Relaxed structures: Cs2AgF5

Superlattices of Cs2AgF5 and K2AgF5 were built with (100) interfaces. Each has n planes of Cs and then n of K, and n was varied. Indices refer to the conventional cell of the ordered crystal (P4/mmm). Each stands free: its atoms and lattice relaxed, so the two kinds of layer share one in-plane lattice. The two pure crystals are given unstrained, in the same structure.

Cs2AgF5 (P4/mmm), relaxed in r2SCAN (VASP):
{"group": "P4/mmm", "cell": {"a": 6.194, "c": 4.627}, "sites": [["Ag", "1a", 0, 0, 0], ["Cs", "2e", 0, 0.5, 0.5], ["F", "1b", 0, 0, 0.5], ["F", "4j", 0.2256, 0.2256, 0]]}

Cs2AgF5 (P4/mmm), relaxed in PBEsol (VASP):
{"group": "P4/mmm", "cell": {"a": 6.282, "c": 4.423}, "sites": [["Ag", "1a", 0, 0, 0], ["Cs", "2e", 0, 0.5, 0.5], ["F", "1b", 0, 0, 0.5], ["F", "4j", 0.2256, 0.2256, 0]]}

CsKAgF5 (Pmmm), 1 + 1 superlattice, relaxed in r2SCAN (VASP):
{"group": "Pmmm", "cell": {"a": 4.351, "b": 5.741, "c": 6.386}, "sites": [["Ag", "1a", 0, 0, 0], ["Cs", "1d", 0.5, 0, 0.5], ["F", "1b", 0.5, 0, 0], ["F", "4u", 0, 0.2504, 0.2191], ["K", "1f", 0.5, 0.5, 0]]}

CsKAgF5 (Pmmm), 1 + 1 superlattice, relaxed in PBEsol (VASP):
{"group": "Pmmm", "cell": {"a": 4.318, "b": 5.773, "c": 6.349}, "sites": [["Ag", "1a", 0, 0, 0], ["Cs", "1d", 0.5, 0, 0.5], ["F", "1b", 0.5, 0, 0], ["F", "4u", 0, 0.249, 0.2207], ["K", "1f", 0.5, 0.5, 0]]}

CsKAgF5 (Pmm2), 2 + 2 superlattice, unstable to distortion according to a learned potential, relaxed in PBEsol (VASP):
{"group": "Pmm2", "cell": {"a": 4.278, "b": 6.128, "c": 12.165}, "sites": [["Ag", "1a", 0, 0, 0.5118], ["Ag", "1a", 0, 0, 0.9883], ["Cs", "1c", 0.5, 0, 0.2485], ["Cs", "1d", 0.5, 0.5, 0.5139], ["F", "1c", 0.5, 0, 0.5148], ["F", "1c", 0.5, 0, 0.9852], ["F", "2g", 0, 0.2251, 0.6327], ["F", "2g", 0, 0.2305, 0.3927], ["F", "2g", 0, 0.2344, 0.8726], ["F", "2g", 0, 0.2401, 0.1019], ["K", "1c", 0.5, 0, 0.7507], ["K", "1d", 0.5, 0.5, 0.987]]}

CsKAgF5 (Pmmm), 3 + 3 superlattice, unstable to distortion according to a learned potential, relaxed in r2SCAN (VASP):
{"group": "Pmmm", "cell": {"a": 4.307, "b": 6.013, "c": 18.612}, "sites": [["Ag", "1a", 0, 0, 0], ["Ag", "2q", 0, 0, 0.3457], ["Cs", "1f", 0.5, 0.5, 0], ["Cs", "2s", 0.5, 0, 0.174], ["F", "1b", 0.5, 0, 0], ["F", "2s", 0.5, 0, 0.3482], ["F", "4u", 0, 0.2324, 0.0789], ["F", "4u", 0, 0.2378, 0.4216], ["F", "4u", 0, 0.2446, 0.2715], ["K", "1d", 0.5, 0, 0.5], ["K", "2t", 0.5, 0.5, 0.3461]]}

CsKAgF5 (Pmmm), 3 + 3 superlattice, unstable to distortion according to a learned potential, relaxed in PBEsol (VASP):
{"group": "Pmmm", "cell": {"a": 4.28, "b": 6.025, "c": 18.56}, "sites": [["Ag", "1a", 0, 0, 0], ["Ag", "2q", 0, 0, 0.3445], ["Cs", "1f", 0.5, 0.5, 0], ["Cs", "2s", 0.5, 0, 0.173], ["F", "1b", 0.5, 0, 0], ["F", "2s", 0.5, 0, 0.3466], ["F", "4u", 0, 0.2323, 0.0788], ["F", "4u", 0, 0.2372, 0.4206], ["F", "4u", 0, 0.2433, 0.2698], ["K", "1d", 0.5, 0, 0.5], ["K", "2t", 0.5, 0.5, 0.3447]]}

K2AgF5 (P4/mmm), unstable to distortion according to a learned potential, relaxed in r2SCAN (VASP):
{"group": "P4/mmm", "cell": {"a": 5.811, "c": 4.218}, "sites": [["Ag", "1a", 0, 0, 0], ["F", "1b", 0, 0, 0.5], ["F", "4j", 0.2455, 0.2455, 0], ["K", "2e", 0, 0.5, 0.5]]}

K2AgF5 (P4/mmm), unstable to distortion according to a learned potential, relaxed in PBEsol (VASP):
{"group": "P4/mmm", "cell": {"a": 5.869, "c": 4.163}, "sites": [["Ag", "1a", 0, 0, 0], ["F", "1b", 0, 0, 0.5], ["F", "4j", 0.2439, 0.2439, 0], ["K", "2e", 0, 0.5, 0.5]]}
